Relaxed structures: Fm-3m PtSn2(111) on P4mm BaTiO3(210)

4 cells of PtSn2(111) on 2 of BaTiO3(210), with [1-21] along [001]; the film is strained by +2.1% and −2.6% in the plane and +0.5% along its normal. The learned potential PET-MAD placed the film on the substrate, for up to three pairs of terminations. DFT then relaxed up to 6 Å on each side of the interface, with the rest of the substrate held and the rest of the film rigid, and the same atoms of each slab alone.

The interface (22 Ba, 66 O, 16 Pt, 32 Sn and 22 Ti atoms), relaxed in r2SCAN+rVV10:
158
Lattice="8.0758 0 0 0 8.891 0 0 0 48" pbc="T T F"
O 3.878 2.6 6.781
O 7.916 2.6 6.781
Ti 2.057 2.871 7.213
Ti 6.095 2.871 7.213
O 1.995 7.292 7.225
O 6.033 7.292 7.225
Ba 4.03 8.812 7.862
Ba 8.068 8.812 7.862
O 1.975 4.438 7.96
O 6.013 4.438 7.96
O 1.952 1.781 8.615
O 5.99 1.781 8.615
Ti 2.083 6.333 8.669
Ti 6.121 6.333 8.669
O 3.945 6.262 8.895
O 7.983 6.262 8.895
Ba 0.004 3.646 9.802
Ba 4.042 3.646 9.802
O 1.95 8.058 9.772
O 5.988 8.058 9.772
O 3.93 0.906 10.565
O 7.968 0.906 10.565
Ti 2.094 0.82 10.703
Ti 6.132 0.82 10.703
O 1.968 5.273 10.716
O 6.005 5.273 10.716
O 1.96 2.625 11.488
O 5.998 2.625 11.488
Ba 0.011 7.054 11.484
Ba 4.049 7.054 11.484
O 1.974 0 12.416
O 6.012 0 12.416
Ti 2.087 4.446 12.416
O 3.953 4.446 12.416
Ti 6.125 4.446 12.416
O 7.991 4.446 12.416
Ba 0.013 1.778 13.305
Ba 4.051 1.778 13.305
O 1.974 6.224 13.305
O 6.012 6.224 13.305
O 1.974 3.556 14.194
O 6.012 3.556 14.194
Ti 2.087 8.002 14.194
O 3.953 8.002 14.194
Ti 6.125 8.002 14.194
O 7.991 8.002 14.194
O 1.974 0.889 15.083
O 6.012 0.889 15.083
Ba 0.013 5.335 15.083
Ba 4.051 5.335 15.083
Ti 2.087 2.667 15.973
O 3.953 2.667 15.973
Ti 6.125 2.667 15.973
O 7.991 2.667 15.973
O 1.974 7.113 15.973
O 6.012 7.113 15.973
Ba 0.013 0 16.862
Ba 4.051 0 16.862
O 1.974 4.446 16.862
O 6.012 4.446 16.862
O 1.974 1.778 17.751
O 6.012 1.778 17.751
Ti 2.087 6.224 17.751
O 3.953 6.224 17.751
Ti 6.125 6.224 17.751
O 7.991 6.224 17.751
Ba 0.013 3.556 18.64
Ba 4.051 3.556 18.64
O 1.974 8.002 18.64
O 6.012 8.002 18.64
Ti 2.087 0.889 19.529
O 3.953 0.889 19.529
Ti 6.125 0.889 19.529
O 7.991 0.889 19.529
O 1.974 5.335 19.529
O 6.012 5.335 19.529
O 1.971 2.687 20.433
O 6.008 2.7 20.435
Ba 0.016 7.133 20.428
Ba 4.043 7.136 20.428
O 1.971 0.028 21.265
O 6.005 0.05 21.272
O 3.944 4.448 21.349
O 7.971 4.448 21.35
Ti 2.115 4.485 21.294
Ti 6.145 4.473 21.26
Ba 0.033 1.73 22.153
Ba 4.028 1.74 22.168
O 1.948 6.19 22.192
O 5.994 6.205 22.171
O 1.969 3.563 23.14
O 6.011 3.595 23.146
Ti 2.063 7.935 23.127
Ti 6.088 7.878 23.106
O 3.962 7.974 23.059
O 7.988 7.976 23.058
O 1.948 0.834 24.037
O 5.975 0.83 24.112
Ba 0.033 5.32 24.195
Ba 4.06 5.304 24.295
Ti 6.152 2.64 24.677
O 3.912 2.494 24.85
O 8.005 2.496 24.838
Ti 2.076 2.708 24.773
O 6.018 7.111 24.754
O 1.974 7.152 24.777
Ba 3.989 8.788 25.635
Ba 8.053 8.77 25.627
O 1.972 4.227 25.861
O 5.964 3.882 26.024
Sn 1.909 5.225 27.807
Sn 5.916 3.334 28.03
Sn 1.937 1.15 28.117
Sn 5.96 7.593 28.235
Pt 0.561 7.67 29.02
Pt 4.628 1.035 29.057
Pt 0.499 3.247 29.134
Pt 4.517 5.451 29.054
Sn 7.271 1.001 29.906
Sn 3.18 3.245 29.933
Sn 7.266 5.455 29.943
Sn 3.164 7.69 29.869
Sn 4.587 0.994 31.787
Sn 0.541 3.229 31.845
Sn 4.582 5.462 31.791
Sn 0.553 7.661 31.784
Pt 7.261 0.982 32.724
Pt 3.22 3.219 32.727
Pt 7.248 5.452 32.747
Pt 3.213 7.683 32.709
Sn 1.861 1 33.67
Sn 5.898 3.223 33.67
Sn 1.861 5.445 33.67
Sn 5.898 7.668 33.67
Sn 7.293 0.999 35.527
Sn 3.255 3.222 35.527
Sn 7.293 5.445 35.527
Sn 3.255 7.668 35.527
Pt 1.886 1 36.471
Pt 5.924 3.223 36.471
Pt 1.886 5.446 36.471
Pt 5.924 7.668 36.471
Sn 4.562 0.999 37.397
Sn 0.524 3.222 37.397
Sn 4.562 5.444 37.397
Sn 0.524 7.667 37.397
Sn 1.946 0.995 39.316
Sn 5.984 3.217 39.316
Sn 1.946 5.44 39.316
Sn 5.984 7.663 39.316
Pt 4.595 0.994 40.104
Pt 0.557 3.217 40.104
Pt 4.595 5.439 40.104
Pt 0.557 7.662 40.104
Sn 7.273 0.992 41.217
Sn 3.235 3.214 41.217
Sn 7.273 5.437 41.217
Sn 3.235 7.66 41.217

The strained slab of Fm-3m PtSn2(111) alone (16 Pt and 32 Sn atoms), relaxed in r2SCAN+rVV10:
48
Lattice="8.0758 0 0 0 8.891 0 0 0 26.88" pbc="T T F"
Sn 1.935 0.982 6.921
Sn 5.973 3.204 6.921
Sn 1.935 5.427 6.921
Sn 5.973 7.65 6.921
Pt 4.627 0.982 7.933
Pt 0.589 3.205 7.933
Pt 4.627 5.427 7.933
Pt 0.589 7.65 7.933
Sn 7.283 0.982 8.731
Sn 3.245 3.205 8.731
Sn 7.283 5.428 8.731
Sn 3.245 7.65 8.731
Sn 4.62 0.983 10.647
Sn 0.582 3.206 10.647
Sn 4.62 5.429 10.647
Sn 0.582 7.651 10.647
Pt 7.287 0.983 11.534
Pt 3.249 3.206 11.534
Pt 7.287 5.429 11.534
Pt 3.249 7.652 11.534
Sn 1.908 0.984 12.505
Sn 5.946 3.206 12.505
Sn 1.908 5.429 12.505
Sn 5.946 7.652 12.505
Sn 7.341 0.983 14.363
Sn 3.303 3.206 14.363
Sn 7.341 5.428 14.363
Sn 3.303 7.651 14.363
Pt 1.933 0.984 15.307
Pt 5.971 3.207 15.307
Pt 1.933 5.429 15.307
Pt 5.971 7.652 15.307
Sn 4.609 0.982 16.233
Sn 0.571 3.205 16.233
Sn 4.609 5.428 16.233
Sn 0.571 7.651 16.233
Sn 1.994 0.978 18.152
Sn 6.032 3.201 18.152
Sn 1.994 5.424 18.152
Sn 6.032 7.646 18.152
Pt 4.643 0.978 18.94
Pt 0.605 3.2 18.94
Pt 4.643 5.423 18.94
Pt 0.605 7.646 18.94
Sn 7.321 0.975 20.053
Sn 3.283 3.198 20.053
Sn 7.321 5.421 20.053
Sn 3.283 7.644 20.053

The interface (22 Ba, 66 O, 16 Pt, 32 Sn and 22 Ti atoms), relaxed in r2SCAN+rVV10:
158
Lattice="8.0758 0 0 0 8.891 0 0 0 48" pbc="T T F"
O 1.963 1.147 7.052
O 6.001 1.147 7.052
Ba 4.011 5.435 7.184
Ba 8.049 5.435 7.184
O 3.969 2.899 7.84
O 8.007 2.899 7.84
O 1.975 7.042 7.906
O 6.013 7.042 7.906
Ti 2.055 2.573 8.029
Ti 6.093 2.573 8.029
Ba 0.012 0.02 8.484
Ba 4.05 0.02 8.484
O 1.955 4.552 8.639
O 5.993 4.552 8.639
Ti 2.047 6.312 9.616
O 3.962 6.265 9.647
Ti 6.085 6.312 9.616
O 8 6.265 9.647
O 1.974 1.81 9.691
O 6.012 1.81 9.691
O 1.954 8.04 10.534
O 5.992 8.04 10.534
Ba 0.009 3.605 10.586
Ba 4.047 3.605 10.586
O 3.939 0.886 11.414
O 7.977 0.886 11.414
Ti 2.115 0.859 11.452
Ti 6.153 0.859 11.452
O 1.971 5.321 11.453
O 6.009 5.321 11.453
O 1.974 2.667 12.323
O 6.012 2.667 12.323
Ba 0.013 7.113 12.323
Ba 4.051 7.113 12.323
O 1.974 0 13.212
O 6.012 0 13.212
Ti 2.087 4.446 13.212
O 3.953 4.446 13.212
Ti 6.125 4.446 13.212
O 7.991 4.446 13.212
Ba 0.013 1.778 14.101
Ba 4.051 1.778 14.101
O 1.974 6.224 14.101
O 6.012 6.224 14.101
O 1.974 3.556 14.99
O 6.012 3.556 14.99
Ti 2.087 8.002 14.99
O 3.953 8.002 14.99
Ti 6.125 8.002 14.99
O 7.991 8.002 14.99
O 1.974 0.889 15.879
O 6.012 0.889 15.879
Ba 0.013 5.335 15.879
Ba 4.051 5.335 15.879
Ti 2.087 2.667 16.768
O 3.953 2.667 16.768
Ti 6.125 2.667 16.768
O 7.991 2.667 16.768
O 1.974 7.113 16.768
O 6.012 7.113 16.768
Ba 0.013 0 17.657
Ba 4.051 0 17.657
O 1.974 4.446 17.657
O 6.012 4.446 17.657
O 1.974 1.778 18.546
O 6.012 1.778 18.546
Ti 2.087 6.224 18.546
O 3.953 6.224 18.546
Ti 6.125 6.224 18.546
O 7.991 6.224 18.546
Ba 0.013 3.556 19.436
Ba 4.051 3.556 19.436
O 1.974 8.002 19.436
O 6.012 8.002 19.436
Ti 2.087 0.889 20.325
O 3.953 0.889 20.325
Ti 6.125 0.889 20.325
O 7.991 0.889 20.325
O 1.974 5.335 20.325
O 6.012 5.335 20.325
O 1.97 2.697 21.239
O 6.011 2.698 21.241
Ba 0.008 7.144 21.23
Ba 4.065 7.142 21.219
O 6.018 0.022 22.042
O 1.973 0.029 22.058
Ti 2.095 4.489 22.062
O 3.924 4.459 22.128
Ti 6.142 4.485 22.091
O 7.983 4.456 22.149
Ba 0.024 1.717 22.926
Ba 4.055 1.73 22.929
O 1.965 6.199 23.039
O 5.991 6.214 22.981
O 7.962 7.949 23.834
O 3.962 7.98 23.808
Ti 2.151 7.989 23.945
O 1.959 3.598 23.977
O 5.939 3.665 23.953
Ti 6.158 7.922 23.978
O 1.943 0.891 24.707
O 6.027 0.873 24.653
Ba 4 5.38 24.84
Ba 0.059 5.424 24.88
Ti 6.154 2.475 25.379
Ti 2.103 2.525 25.454
O 3.896 2.687 25.637
O 7.928 2.756 25.602
O 6.025 6.959 25.611
O 2.047 7.226 25.65
Sn 1.952 8.406 27.442
Sn 5.95 6.629 27.725
Sn 1.911 4.255 27.88
Sn 5.878 2.041 28.084
Pt 0.499 6.462 28.805
Pt 0.569 2.048 28.918
Pt 4.585 4.365 28.875
Pt 4.548 8.679 28.852
Sn 3.191 2.025 29.644
Sn 7.245 4.276 29.667
Sn 3.144 6.513 29.673
Sn 7.296 8.702 29.658
Sn 0.54 2.025 31.597
Sn 4.565 4.261 31.567
Sn 0.534 6.48 31.558
Sn 4.584 8.69 31.563
Pt 3.215 2.039 32.471
Pt 7.247 4.241 32.48
Pt 3.197 6.471 32.493
Pt 7.24 8.698 32.493
Sn 5.889 2.031 33.428
Sn 1.851 4.254 33.428
Sn 5.889 6.476 33.428
Sn 1.851 8.699 33.428
Sn 3.246 2.03 35.286
Sn 7.284 4.253 35.286
Sn 3.246 6.476 35.286
Sn 7.284 8.698 35.286
Pt 5.914 2.031 36.23
Pt 1.876 4.254 36.23
Pt 5.914 6.477 36.23
Pt 1.876 8.7 36.23
Sn 0.514 2.03 37.156
Sn 4.552 4.253 37.156
Sn 0.514 6.475 37.156
Sn 4.552 8.698 37.156
Sn 5.975 2.026 39.075
Sn 1.937 4.248 39.075
Sn 5.975 6.471 39.075
Sn 1.937 8.694 39.075
Pt 0.547 2.025 39.863
Pt 4.585 4.248 39.863
Pt 0.547 6.47 39.863
Pt 4.585 8.693 39.863
Sn 3.226 2.023 40.976
Sn 7.264 4.245 40.976
Sn 3.226 6.468 40.976
Sn 7.264 8.691 40.976
